Relaxed point defects in Rb2GaSb2 (Pnma)

Each is one defect in a periodic cell, named by the atoms that it adds and removes. Nearby atoms may have rearranged, and its site needn't be the most stable one. Unless it was free, the lattice is the bulk crystal's, which may come from another functional.

One Ga vacancy (Ga15Rb32Sb32, charge +1, atomic moments summing to 0.8 μB), relaxed in r2SCAN+rVV10:
79
Lattice="0 10.7085 -9.2291 0 10.7085 9.2291 15.4173 0 0" pbc="T T T"
Rb 4.214 11.174 -8.026
Rb 0.338 11.044 -7.192
Rb 8.149 11.087 -6.654
Ga 2.853 8.049 -6.58
Sb 5.381 8.071 -5.795
Rb 11.979 10.989 -5.688
Ga 14.051 7.978 -5.597
Sb 3.083 13.386 -5.106
Sb 9.887 7.935 -4.76
Sb 1.052 8.07 -4.693
Sb 14.441 13.385 -4.596
Sb 5.808 13.385 -4.269
Rb 3.568 5.719 -3.586
Sb 12.465 7.914 -3.586
Sb 10.06 13.385 -3.581
Rb 3.503 10.329 -3.282
Rb 3.501 16.441 -3.28
Ga 1.21 13.386 -3.247
Rb 7.422 10.005 -2.781
Ga 12.587 13.385 -2.772
Rb 7.423 16.765 -2.782
Rb 7.48 5.648 -2.534
Ga 4.989 2.678 -1.992
Rb 15.179 5.677 -2.037
Rb 14.965 10.117 -1.922
Rb 14.962 16.658 -1.921
Sb 6.152 13.387 -1.44
Sb 2.445 2.677 -1.271
Ga 8.822 13.385 -1.305
Rb 11.146 10.349 -1.166
Rb 11.148 16.422 -1.165
Rb 11.283 5.717 -1.004
Sb 4.789 7.903 -0.991
Sb 4.79 18.868 -0.991
Ga 9.201 2.677 -0.935
Sb 1.081 13.384 -0.688
Sb 13.294 13.382 -0.263
Sb 6.761 2.678 -0.071
Sb 13.385 2.679 -0.093
Sb 2.181 7.974 0.141
Sb 8.742 8.018 0.121
Sb 2.181 18.799 0.14
Sb 8.745 18.754 0.121
Rb 4.128 11.156 0.807
Sb 10.279 13.383 0.839
Rb 4.13 15.613 0.808
Ga 6.337 7.982 1.047
Ga 6.339 18.789 1.046
Sb 10.793 2.674 1.078
Rb 4.213 4.89 1.204
Sb 13.116 8.092 1.225
Sb 13.118 18.681 1.224
Rb 0.338 5.022 2.037
Ga 10.576 8.087 1.975
Ga 10.578 18.685 1.975
Rb 0.328 10.999 2.145
Rb 0.332 15.774 2.15
Rb 8.147 4.976 2.576
Rb 7.966 10.991 2.625
Rb 7.969 15.781 2.628
Ga 2.849 8.016 2.65
Sb 5.378 7.993 3.435
Rb 11.91 11.201 3.426
Rb 11.911 15.573 3.424
Rb 11.977 5.078 3.543
Sb 3.091 13.387 3.523
Ga 14.048 8.086 3.634
Sb 1.049 7.993 4.538
Sb 9.887 8.127 4.469
Sb 5.67 13.386 4.726
Sb 14.468 13.385 4.728
Sb 12.463 8.148 5.646
Rb 3.569 10.342 5.646
Ga 1.494 13.386 5.551
Sb 10.136 13.387 5.89
Ga 12.678 13.388 6.637
Rb 7.481 10.417 6.694
Rb 15.178 10.387 7.193
Rb 11.284 10.35 8.225

One Ga vacancy (Ga15Rb32Sb32, charge +3), relaxed in r2SCAN+rVV10:
79
Lattice="0 10.7085 -9.2291 0 10.7085 9.2291 15.4173 0 0" pbc="T T T"
Rb 4.145 11.174 -8.074
Rb 0.243 10.826 -7.534
Rb 8.091 11.058 -6.748
Ga 2.833 8.061 -6.611
Sb 5.345 8.157 -5.795
Ga 14 7.94 -5.652
Rb 12.165 11.056 -5.715
Sb 2.064 13.407 -5.473
Sb 0.989 8.002 -4.776
Sb 9.856 8.06 -4.753
Sb 4.74 13.406 -4.704
Rb 3.543 5.721 -3.59
Sb 12.44 7.98 -3.615
Sb 10.381 13.409 -3.571
Rb 3.191 10.281 -3.322
Rb 3.188 16.506 -3.296
Sb 0.423 13.27 -3.197
Rb 7.284 10.166 -2.729
Rb 7.295 16.615 -2.729
Rb 7.459 5.664 -2.592
Ga 12.788 13.508 -2.408
Rb 15.136 5.626 -2.189
Ga 4.615 13.413 -2.094
Ga 4.944 2.677 -2.038
Rb 14.961 9.874 -1.726
Rb 14.981 16.815 -1.749
Sb 2.4 2.675 -1.287
Ga 9.176 13.377 -1.289
Rb 11.15 10.318 -1.164
Rb 11.123 16.5 -1.127
Rb 11.234 5.719 -1.038
Sb 4.797 7.946 -1.027
Sb 2.167 13.409 -0.988
Sb 4.791 18.828 -1.019
Ga 9.151 2.668 -0.938
Sb 6.691 13.396 -0.47
Sb 6.708 2.678 -0.112
Sb 13.33 2.669 -0.065
Sb 2.211 8.03 0.092
Sb 8.711 8.054 0.095
Sb 13.259 13.358 0.1
Sb 2.203 18.725 0.092
Sb 8.699 18.75 0.105
Sb 10.552 13.399 0.908
Ga 6.317 7.948 1.036
Ga 6.307 18.83 1.044
Sb 10.732 2.665 1.093
Rb 4.343 11.038 1.067
Rb 4.352 15.737 1.098
Rb 4.148 4.893 1.151
Sb 13.04 8.121 1.187
Sb 13.047 18.665 1.193
Rb 0.231 5.232 1.665
Ga 10.515 8.061 1.966
Ga 10.518 18.741 1.969
Rb 0.394 11.08 2.078
Rb 0.376 15.671 2.086
Rb 8.094 5.017 2.474
Ga 2.843 7.996 2.615
Rb 7.99 11.058 2.553
Rb 7.996 15.739 2.561
Sb 5.356 7.911 3.428
Rb 12.142 5.018 3.478
Rb 11.871 11.131 3.515
Sb 3.038 13.376 3.521
Rb 11.882 15.634 3.518
Ga 14.001 8.111 3.566
Sb 0.988 8.031 4.445
Sb 9.863 8.015 4.48
Sb 5.634 13.388 4.683
Sb 14.42 13.361 4.719
Ga 1.45 13.375 5.545
Sb 12.449 8.057 5.613
Rb 3.543 10.33 5.638
Sb 10.118 13.384 5.901
Rb 7.451 10.4 6.629
Ga 12.654 13.377 6.646
Rb 15.141 10.395 7.066
Rb 11.238 10.336 8.179

One Ga vacancy (Ga15Rb32Sb32, charge -1), relaxed in r2SCAN+rVV10:
79
Lattice="0 10.7085 -9.2291 0 10.7085 9.2291 15.4173 0 0" pbc="T T T"
Rb 4.227 11.171 -8.01
Rb 0.375 11.091 -7.092
Ga 2.84 8.032 -6.599
Rb 8.107 11.106 -6.594
Sb 5.374 8.027 -5.838
Ga 14.039 7.988 -5.57
Rb 11.951 11.025 -5.623
Sb 3.078 13.385 -5.246
Sb 9.863 7.93 -4.753
Sb 1.054 8.055 -4.692
Sb 14.42 13.386 -4.533
Sb 5.87 13.386 -4.317
Rb 3.555 5.707 -3.607
Sb 12.44 7.933 -3.561
Sb 10.106 13.386 -3.467
Rb 3.607 10.429 -3.354
Rb 3.609 16.344 -3.356
Ga 1.303 13.384 -3.329
Rb 7.452 10.128 -2.74
Rb 7.452 16.642 -2.74
Rb 7.475 5.655 -2.59
Ga 12.641 13.386 -2.625
Ga 4.975 2.678 -1.995
Rb 15.165 5.69 -2.012
Rb 15.012 10.226 -1.981
Rb 15.011 16.546 -1.982
Sb 6.179 13.385 -1.389
Sb 2.432 2.678 -1.269
Ga 8.803 13.385 -1.197
Rb 11.18 10.406 -1.065
Rb 11.182 16.365 -1.066
Rb 11.277 5.708 -0.987
Sb 4.763 7.9 -1.018
Sb 4.76 18.873 -1.022
Ga 9.2 2.677 -0.927
Sb 1.276 13.385 -0.772
Sb 6.757 2.677 -0.084
Sb 13.365 2.677 -0.068
Sb 13.401 13.387 -0.117
Sb 2.158 7.952 0.13
Sb 8.744 7.994 0.102
Sb 2.156 18.819 0.129
Sb 8.745 18.777 0.105
Rb 4.064 11.199 0.702
Rb 4.063 15.573 0.7
Sb 10.258 13.386 0.93
Ga 6.327 7.996 1.005
Ga 6.324 18.777 1.001
Sb 10.769 2.677 1.107
Rb 4.228 4.894 1.219
Sb 13.102 8.051 1.251
Sb 13.102 18.72 1.251
Ga 10.553 8.066 1.983
Ga 10.554 18.705 1.985
Rb 0.377 4.973 2.136
Rb 0.299 11.043 2.063
Rb 0.299 15.729 2.062
Rb 7.892 11.057 2.468
Rb 7.89 15.715 2.466
Rb 8.107 4.957 2.635
Ga 2.841 8.034 2.632
Sb 5.375 8.037 3.394
Rb 11.887 11.205 3.409
Rb 11.887 15.566 3.409
Sb 3.084 13.386 3.526
Rb 11.95 5.039 3.606
Ga 14.038 8.076 3.66
Sb 1.053 8.011 4.537
Sb 9.867 8.132 4.476
Sb 5.662 13.386 4.73
Sb 14.454 13.387 4.729
Rb 3.555 10.358 5.623
Ga 1.482 13.387 5.551
Sb 12.443 8.129 5.673
Sb 10.14 13.385 5.903
Rb 7.473 10.408 6.638
Ga 12.682 13.386 6.65
Rb 15.164 10.375 7.218
Rb 11.278 10.355 8.241

One Ga vacancy (Ga15Rb32Sb32, charge -3), loosely relaxed in r2SCAN+rVV10:
79
Lattice="0 10.7085 -9.2291 0 10.7085 9.2291 15.4173 0 0" pbc="T T T"
Rb 4.28 11.157 -8.06
Rb 0.283 11.087 -7.178
Rb 7.995 11.074 -6.698
Ga 2.828 8.042 -6.643
Sb 5.35 8.002 -5.869
Sb 2.79 13.389 -5.677
Rb 11.809 11.092 -5.558
Ga 14.035 8.056 -5.534
Sb 5.567 13.389 -5.026
Sb 9.835 8.015 -4.682
Sb 1.065 8.088 -4.711
Sb 14.316 13.387 -4.55
Rb 3.528 5.719 -3.622
Sb 12.44 8.036 -3.509
Ga 1.301 13.387 -3.538
Rb 3.635 10.676 -3.422
Rb 3.633 16.097 -3.426
Sb 10.112 13.386 -3.164
Rb 7.348 10.697 -2.661
Rb 7.348 16.073 -2.661
Rb 7.416 5.749 -2.636
Ga 12.673 13.387 -2.538
Ga 4.937 2.677 -2.074
Rb 15.096 10.355 -2.052
Rb 15.096 16.419 -2.053
Rb 15.16 5.71 -2.039
Sb 2.404 2.678 -1.28
Sb 4.742 8 -1.091
Sb 4.743 18.773 -1.086
Ga 9.172 2.677 -1.012
Rb 11.226 5.725 -1.01
Rb 11.247 10.408 -0.961
Sb 1.732 13.388 -1.026
Rb 11.247 16.36 -0.961
Ga 9.09 13.386 -0.716
Sb 6.74 2.678 -0.194
Sb 6.629 13.385 -0.209
Sb 13.324 2.677 -0.105
Sb 13.465 13.386 -0.04
Sb 2.145 7.97 0.085
Sb 8.729 8.058 0.107
Sb 8.73 18.714 0.108
Sb 2.144 18.802 0.084
Rb 4.102 11.191 0.769
Rb 4.103 15.581 0.771
Ga 6.288 8.078 0.962
Ga 6.29 18.695 0.965
Sb 10.717 2.676 1.054
Rb 4.279 4.906 1.168
Sb 10.796 13.387 1.192
Sb 13.059 7.998 1.303
Sb 13.06 18.773 1.305
Rb 0.327 11.069 1.943
Rb 0.328 15.703 1.943
Ga 10.499 8.038 2.033
Ga 10.499 18.733 2.034
Rb 0.282 4.977 2.051
Rb 7.993 4.99 2.531
Rb 7.995 11.193 2.476
Rb 7.996 15.577 2.476
Ga 2.825 8.02 2.588
Sb 5.348 8.063 3.358
Sb 3 13.384 3.49
Rb 11.955 11.052 3.597
Rb 11.956 15.719 3.596
Rb 11.807 4.972 3.671
Ga 14.033 8.007 3.694
Sb 1.062 7.977 4.52
Sb 9.834 8.048 4.546
Sb 5.596 13.384 4.658
Sb 14.452 13.385 4.71
Rb 3.529 10.343 5.607
Ga 1.469 13.385 5.551
Sb 12.439 8.028 5.719
Sb 10.132 13.386 5.837
Rb 7.416 10.315 6.595
Ga 12.665 13.385 6.615
Rb 15.159 10.352 7.19
Rb 11.227 10.339 8.22

One Ga vacancy (Ga15Rb32Sb32, charge +2, atomic moments summing to 0.4 μB), loosely relaxed in r2SCAN+rVV10:
79
Lattice="0 10.7085 -9.2291 0 10.7085 9.2291 15.4173 0 0" pbc="T T T"
Rb 4.204 11.171 -7.99
Rb 0.341 11.054 -7.218
Ga 2.863 8.046 -6.58
Rb 8.147 11.079 -6.645
Sb 5.384 8.076 -5.77
Rb 11.998 10.997 -5.712
Ga 14.061 7.985 -5.619
Sb 3.072 13.384 -5.097
Sb 9.9 7.915 -4.765
Sb 1.062 8.097 -4.708
Sb 14.44 13.385 -4.59
Sb 5.795 13.387 -4.31
Sb 12.471 7.9 -3.613
Sb 10.071 13.387 -3.611
Rb 3.559 5.731 -3.549
Rb 3.492 10.358 -3.229
Ga 1.2 13.384 -3.237
Rb 3.484 16.412 -3.228
Rb 7.435 10.02 -2.799
Ga 12.589 13.39 -2.773
Rb 7.433 16.746 -2.795
Rb 7.481 5.647 -2.545
Ga 4.97 2.679 -1.987
Rb 15.177 5.684 -2.043
Rb 14.959 10.122 -1.917
Rb 14.959 16.653 -1.917
Sb 6.135 13.38 -1.475
Ga 8.814 13.382 -1.363
Sb 2.432 2.677 -1.236
Rb 11.16 10.356 -1.18
Rb 11.156 16.419 -1.181
Ga 9.195 2.678 -0.951
Rb 11.277 5.717 -1.029
Sb 4.799 7.919 -0.963
Sb 4.8 18.851 -0.962
Sb 1.096 13.388 -0.68
Sb 13.301 13.385 -0.263
Sb 6.759 2.677 -0.086
Sb 13.372 2.676 -0.088
Sb 2.194 7.992 0.128
Sb 8.744 8.025 0.136
Sb 8.747 18.748 0.135
Sb 2.195 18.776 0.128
Sb 10.23 13.387 0.803
Rb 4.145 11.166 0.855
Rb 4.151 15.602 0.854
Sb 10.788 2.678 1.064
Ga 6.349 7.981 1.08
Ga 6.352 18.789 1.08
Rb 4.206 4.892 1.24
Sb 13.129 8.088 1.204
Sb 13.128 18.686 1.204
Rb 0.341 5.01 2.01
Ga 10.595 8.097 1.97
Ga 10.595 18.675 1.972
Rb 0.321 10.993 2.16
Rb 0.323 15.779 2.162
Rb 8.147 4.983 2.585
Ga 2.862 8.017 2.649
Rb 7.953 10.989 2.651
Rb 7.957 15.784 2.654
Rb 11.905 11.217 3.382
Rb 11.91 15.555 3.375
Rb 12.001 5.067 3.517
Sb 5.382 7.983 3.46
Ga 14.059 8.082 3.611
Sb 3.061 13.387 3.555
Sb 1.061 7.97 4.519
Sb 9.897 8.146 4.462
Sb 5.646 13.387 4.727
Sb 14.461 13.388 4.755
Sb 12.469 8.162 5.616
Ga 1.482 13.386 5.59
Rb 3.559 10.334 5.679
Sb 10.123 13.389 5.874
Ga 12.658 13.389 6.637
Rb 7.481 10.418 6.682
Rb 15.175 10.378 7.188
Rb 11.278 10.349 8.201

One Ga vacancy (Ga15Rb32Sb32, charge -2, atomic moments summing to 0.4 μB), relaxed in r2SCAN+rVV10:
79
Lattice="0 10.7085 -9.2291 0 10.7085 9.2291 15.4173 0 0" pbc="T T T"
Rb 4.28 11.17 -8.009
Rb 0.355 11.112 -7.144
Ga 2.836 8.048 -6.623
Rb 8.06 11.089 -6.641
Sb 5.358 8.013 -5.836
Ga 14.047 8.025 -5.557
Rb 11.89 11.046 -5.625
Sb 2.879 13.384 -5.524
Sb 5.648 13.385 -4.775
Sb 9.85 7.953 -4.74
Sb 1.065 8.086 -4.7
Sb 14.341 13.383 -4.529
Rb 3.524 5.713 -3.596
Sb 12.435 7.965 -3.548
Ga 1.29 13.384 -3.45
Rb 3.588 10.628 -3.273
Sb 10.095 13.386 -3.35
Rb 3.584 16.143 -3.276
Rb 7.371 10.368 -2.672
Rb 7.371 16.405 -2.676
Rb 7.441 5.683 -2.649
Ga 12.628 13.385 -2.572
Ga 4.961 2.678 -2.029
Rb 15.15 5.708 -2.011
Rb 15.034 10.337 -1.999
Rb 15.035 16.434 -1.999
Sb 2.424 2.677 -1.256
Ga 9.194 2.678 -0.968
Rb 11.255 5.711 -1.016
Sb 4.772 7.922 -1.039
Rb 11.189 10.383 -1.034
Ga 8.988 13.386 -0.986
Rb 11.189 16.386 -1.035
Sb 4.771 18.851 -1.041
Sb 1.659 13.386 -0.935
Sb 6.48 13.386 -0.62
Sb 6.764 2.677 -0.146
Sb 13.358 2.678 -0.096
Sb 13.326 13.386 -0.037
Sb 2.164 7.938 0.102
Sb 8.74 7.988 0.111
Sb 2.165 18.833 0.1
Sb 8.738 18.78 0.106
Rb 4.105 11.154 0.821
Rb 4.105 15.617 0.821
Ga 6.315 7.995 1.006
Sb 10.582 13.385 1.033
Ga 6.314 18.779 1.004
Sb 10.76 2.675 1.072
Rb 4.281 4.891 1.225
Sb 13.104 8.035 1.265
Sb 13.098 18.738 1.267
Ga 10.549 8.063 1.995
Rb 0.32 11.071 1.978
Rb 0.319 15.701 1.978
Ga 10.543 18.711 1.994
Rb 0.356 4.95 2.085
Rb 7.856 11.142 2.334
Rb 7.854 15.629 2.335
Rb 8.061 4.974 2.591
Ga 2.836 8.017 2.608
Sb 5.357 8.051 3.395
Rb 11.932 11.139 3.496
Sb 3.023 13.388 3.517
Rb 11.93 15.634 3.494
Rb 11.894 5.02 3.606
Ga 14.049 8.038 3.671
Sb 1.066 7.978 4.531
Sb 9.849 8.111 4.489
Sb 5.612 13.386 4.692
Sb 14.465 13.385 4.739
Rb 3.523 10.351 5.637
Ga 1.479 13.388 5.574
Sb 12.435 8.091 5.676
Sb 10.13 13.388 5.869
Rb 7.442 10.381 6.581
Ga 12.663 13.388 6.63
Rb 15.151 10.358 7.216
Rb 11.251 10.36 8.217

One Sb vacancy (Ga16Rb32Sb31, charge +1), relaxed in r2SCAN+rVV10:
79
Lattice="0 10.7085 -9.2291 0 10.7085 9.2291 15.4173 0 0" pbc="T T T"
Rb 4.17 11.187 -8.01
Rb 0.242 10.988 -7.251
Rb 8.135 11.042 -6.716
Ga 2.811 8.057 -6.61
Sb 5.343 8.087 -5.795
Rb 12.003 11.032 -5.686
Ga 13.976 7.944 -5.625
Sb 0.977 7.986 -4.756
Sb 9.844 7.992 -4.753
Sb 3.848 13.382 -4.841
Sb 14.547 13.386 -4.559
Rb 3.523 5.696 -3.576
Sb 12.433 7.97 -3.579
Ga 1.515 13.384 -3.568
Sb 10.126 13.384 -3.539
Rb 3.336 10.117 -3.289
Rb 3.337 16.651 -3.287
Rb 7.342 10.157 -2.67
Ga 12.659 13.385 -2.689
Rb 7.344 16.611 -2.672
Rb 7.452 5.656 -2.603
Ga 4.466 13.382 -2.252
Rb 15.128 5.692 -2.059
Ga 4.939 2.676 -1.98
Rb 15.023 10.277 -1.969
Rb 15.023 16.493 -1.969
Sb 2.398 2.676 -1.233
Ga 9.03 13.383 -1.217
Rb 11.147 10.324 -1.138
Rb 11.147 16.444 -1.138
Rb 11.243 5.722 -1.029
Sb 4.779 7.861 -0.982
Sb 2.079 13.382 -1.031
Sb 4.777 18.907 -0.978
Ga 9.164 2.675 -0.933
Sb 6.496 13.385 -0.584
Sb 6.731 2.676 -0.075
Sb 13.346 2.676 -0.092
Sb 13.166 13.385 -0.141
Sb 2.154 7.967 0.111
Sb 8.712 8.023 0.107
Sb 8.712 18.747 0.106
Sb 2.15 18.803 0.109
Sb 10.502 13.386 0.902
Rb 4.206 11.049 0.999
Rb 4.207 15.72 0.998
Sb 10.755 2.674 1.084
Ga 6.317 7.961 1.052
Ga 6.318 18.809 1.054
Rb 4.17 4.872 1.22
Sb 13.06 8.098 1.202
Sb 13.06 18.669 1.202
Rb 0.242 5.073 1.978
Ga 10.529 8.071 1.978
Rb 0.326 11.116 2.002
Rb 0.325 15.651 2.002
Ga 10.529 18.701 1.978
Rb 8.134 5.019 2.513
Rb 7.937 11.082 2.491
Rb 7.936 15.686 2.49
Ga 2.811 8.005 2.621
Sb 5.343 7.974 3.433
Rb 12.005 5.033 3.546
Rb 11.88 11.151 3.5
Rb 11.88 15.617 3.501
Ga 13.98 8.115 3.603
Sb 3.03 13.383 3.562
Sb 0.979 8.074 4.477
Sb 9.845 8.071 4.477
Sb 5.622 13.385 4.737
Sb 14.43 13.384 4.729
Sb 12.436 8.089 5.647
Ga 1.444 13.382 5.59
Rb 3.521 10.364 5.653
Sb 10.1 13.386 5.894
Rb 7.453 10.405 6.627
Ga 12.644 13.384 6.636
Rb 15.13 10.366 7.171
Rb 11.24 10.341 8.203

One Sb vacancy (Ga16Rb32Sb31, charge -1), relaxed in r2SCAN+rVV10:
79
Lattice="0 10.7085 -9.2291 0 10.7085 9.2291 15.4173 0 0" pbc="T T T"
Rb 4.178 11.234 -7.875
Rb 0.178 11.108 -7.189
Ga 2.799 8.025 -6.642
Rb 8.064 11.068 -6.622
Sb 5.336 7.968 -5.893
Ga 13.996 8.058 -5.536
Rb 11.863 11.116 -5.545
Sb 9.836 8.014 -4.653
Sb 1.029 8.095 -4.719
Sb 5.856 13.386 -4.74
Sb 14.419 13.386 -4.461
Ga 1.674 13.394 -4.364
Rb 3.634 10.422 -3.719
Rb 3.631 16.346 -3.718
Rb 3.496 5.716 -3.595
Sb 12.445 8.046 -3.492
Sb 10.066 13.385 -3.262
Rb 7.395 5.719 -2.552
Rb 7.459 10.428 -2.611
Rb 7.459 16.343 -2.61
Ga 12.624 13.385 -2.539
Ga 5.031 13.385 -2.325
Rb 15.233 10.524 -2.074
Rb 15.234 16.247 -2.074
Ga 4.918 2.678 -1.987
Rb 15.121 5.752 -2.02
Sb 2.411 13.388 -1.738
Sb 2.389 2.677 -1.209
Sb 4.693 7.976 -1.081
Sb 4.69 18.795 -1.078
Rb 11.204 5.728 -1.008
Rb 11.245 10.363 -0.969
Rb 11.246 16.408 -0.969
Ga 9.137 2.677 -0.932
Ga 9.088 13.385 -0.876
Sb 6.609 13.385 -0.177
Sb 6.701 2.675 -0.09
Sb 13.28 2.676 -0.097
Sb 13.3 13.385 -0.001
Sb 2.103 7.955 0.101
Sb 8.721 8.056 0.134
Sb 8.721 18.714 0.135
Sb 2.099 18.817 0.1
Rb 4.038 11.135 0.821
Rb 4.039 15.636 0.821
Ga 6.268 8.031 0.941
Ga 6.268 18.739 0.942
Sb 10.703 2.676 1.105
Sb 10.673 13.385 1.15
Sb 13.034 7.997 1.305
Sb 13.035 18.774 1.306
Rb 4.178 4.827 1.357
Rb 0.178 4.954 2.039
Ga 10.488 8.022 2.062
Rb 0.249 11.031 2.069
Rb 0.249 15.739 2.069
Ga 10.489 18.747 2.063
Rb 7.927 11.093 2.549
Rb 7.926 15.676 2.548
Rb 8.063 4.993 2.606
Ga 2.797 8.038 2.589
Sb 5.335 8.095 3.336
Rb 11.9 11.063 3.619
Sb 2.978 13.384 3.557
Rb 11.899 15.706 3.62
Rb 11.863 4.946 3.684
Ga 13.996 8.003 3.693
Sb 1.028 7.966 4.512
Sb 9.837 8.047 4.576
Sb 5.576 13.386 4.733
Sb 14.42 13.385 4.761
Rb 3.494 10.346 5.634
Ga 1.433 13.385 5.622
Sb 12.446 8.014 5.737
Sb 10.06 13.384 5.891
Ga 12.603 13.384 6.636
Rb 7.395 10.342 6.677
Rb 15.121 10.309 7.208
Rb 11.204 10.335 8.221

One interstitial Rb atom (Ga16Rb33Sb32, charge +1), relaxed in r2SCAN+rVV10:
81
Lattice="0 10.7085 -9.2291 0 10.7085 9.2291 15.4173 0 0" pbc="T T T"
Rb 4.231 11.069 -8.264
Rb 0.08 10.375 -7.143
Ga 2.816 7.965 -6.645
Rb 7.99 11.11 -6.605
Sb 5.344 8.035 -5.875
Sb 3.249 13.412 -5.664
Rb 11.896 11.078 -5.61
Ga 13.96 7.852 -5.476
Sb 1.028 7.912 -4.709
Sb 9.809 8.069 -4.607
Sb 14.448 13.461 -4.611
Sb 5.756 13.425 -4.415
Ga 1.488 13.433 -3.765
Rb 3.589 5.722 -3.61
Rb 3.512 10.362 -3.622
Rb 3.504 16.503 -3.621
Sb 12.415 8.035 -3.458
Sb 10.076 13.435 -3.407
Ga 12.636 13.448 -2.68
Rb 7.433 5.79 -2.563
Rb 7.417 10.383 -2.542
Rb 7.423 16.476 -2.538
Ga 5.027 2.715 -2.122
Rb 15.139 5.693 -2.099
Rb 15.134 10.4 -2.086
Rb 15.123 16.496 -2.062
Ga 4.932 13.427 -1.971
Sb 2.495 2.707 -1.437
Sb 2.357 13.43 -1.334
Sb 4.715 8.082 -1.088
Rb 11.183 10.408 -1.051
Sb 4.745 18.77 -1.088
Ga 9.144 13.432 -1.003
Rb 11.189 16.47 -1.038
Ga 9.11 2.764 -0.919
Rb 11.213 5.822 -0.901
Sb 13.317 13.444 -0.184
Sb 6.676 2.737 -0.116
Sb 13.177 2.752 -0.141
Sb 6.737 13.426 -0.088
Sb 2.113 8.121 0.064
Sb 2.144 18.73 0.061
Sb 8.7 8.111 0.171
Sb 8.726 18.783 0.169
Rb 4.204 5.087 0.966
Ga 6.257 8.1 0.964
Rb 4.198 11.135 0.963
Sb 10.73 13.441 1.013
Rb 4.214 15.717 0.965
Ga 6.286 18.767 0.967
Sb 10.652 2.759 1.133
Sb 12.935 8.323 1.383
Sb 12.976 18.607 1.355
Rb 0.725 2.767 1.471
Rb 0.273 11.188 1.961
Rb 0.289 15.686 1.965
Rb 15.394 5.832 2.079
Ga 10.414 8.163 2.128
Ga 10.453 18.741 2.115
Rb 7.964 5.078 2.622
Ga 2.779 8.164 2.588
Rb 7.982 11.136 2.589
Rb 8.005 15.734 2.589
Sb 5.312 8.105 3.352
Sb 3.016 13.427 3.452
Rb 11.781 11.217 3.645
Rb 11.81 15.694 3.618
Rb 11.852 5.131 3.658
Ga 13.928 8.349 3.781
Sb 1.001 8.249 4.533
Sb 9.777 8.127 4.638
Sb 5.627 13.431 4.597
Sb 14.377 13.442 4.704
Ga 1.428 13.423 5.455
Rb 3.587 10.42 5.623
Sb 12.379 8.169 5.798
Sb 9.994 13.473 5.9
Ga 12.545 13.457 6.58
Rb 7.436 10.405 6.686
Rb 15.125 10.486 7.14
Rb 11.208 10.41 8.341

One interstitial Ga atom (Ga17Rb32Sb32, charge +1), relaxed in r2SCAN+rVV10:
81
Lattice="0 10.7085 -9.2291 0 10.7085 9.2291 15.4173 0 0" pbc="T T T"
Ga 8.403 11.195 -8.321
Rb 4.322 11.176 -8.106
Rb 0.346 11.107 -7.215
Ga 2.854 8.093 -6.647
Sb 5.391 8.062 -5.851
Rb 11.904 11.097 -5.674
Ga 14.056 8.055 -5.643
Sb 2.935 13.457 -5.615
Rb 7.869 10.969 -5.23
Sb 1.053 8.048 -4.76
Sb 9.913 7.972 -4.768
Sb 14.385 13.365 -4.465
Sb 5.492 13.541 -4.404
Rb 3.513 5.715 -3.634
Sb 12.495 8.01 -3.602
Ga 1.38 13.41 -3.577
Rb 3.493 10.379 -3.544
Rb 3.453 16.511 -3.482
Sb 10.071 13.414 -3.324
Rb 7.408 5.764 -2.691
Ga 12.609 13.383 -2.562
Rb 7.405 16.48 -2.597
Ga 4.899 2.651 -2.168
Rb 15.148 5.696 -2.057
Rb 15.115 10.327 -2.028
Rb 7.281 10.371 -1.973
Rb 15.107 16.442 -2.018
Ga 4.831 13.47 -1.911
Sb 2.404 2.639 -1.311
Ga 9.154 2.691 -1.185
Sb 2.294 13.412 -1.167
Rb 11.237 5.678 -1.114
Sb 4.71 7.964 -1.063
Rb 11.209 10.302 -1.051
Sb 4.815 18.847 -1.057
Rb 11.192 16.448 -1.02
Ga 9.09 13.421 -0.946
Sb 6.746 2.629 -0.281
Sb 13.285 2.609 -0.154
Sb 13.267 13.382 -0.054
Sb 6.669 13.477 -0.041
Sb 8.775 19.04 0.049
Sb 8.729 7.882 0.136
Sb 2.117 7.986 0.088
Sb 2.203 18.824 0.072
Sb 10.63 2.514 0.928
Rb 4.22 4.918 0.998
Ga 6.288 7.961 0.975
Rb 4.186 11.043 1.05
Ga 6.345 18.884 0.992
Sb 10.655 13.37 1.081
Rb 4.217 15.789 1.057
Sb 13.058 7.958 1.182
Sb 13.124 18.811 1.186
Rb 0.292 4.966 2.026
Ga 10.538 7.953 2.006
Rb 0.308 11.046 1.98
Rb 0.348 15.712 1.965
Ga 10.599 18.854 1.962
Rb 7.993 4.864 2.595
Ga 2.817 7.99 2.585
Rb 8.041 11.041 2.559
Rb 8.046 15.757 2.582
Sb 5.352 7.985 3.364
Rb 11.888 4.881 3.487
Rb 11.97 11.002 3.507
Sb 2.961 13.394 3.469
Rb 12.018 15.717 3.458
Ga 14.025 7.958 3.561
Sb 1.01 8.044 4.459
Sb 9.869 7.963 4.503
Sb 5.578 13.387 4.571
Sb 14.435 13.367 4.671
Ga 1.44 13.373 5.534
Sb 12.491 7.906 5.606
Rb 3.511 10.335 5.592
Sb 10.135 13.406 5.695
Rb 7.402 10.33 6.375
Ga 12.65 13.393 6.554
Rb 15.184 10.333 7.18
Rb 11.376 10.309 7.942
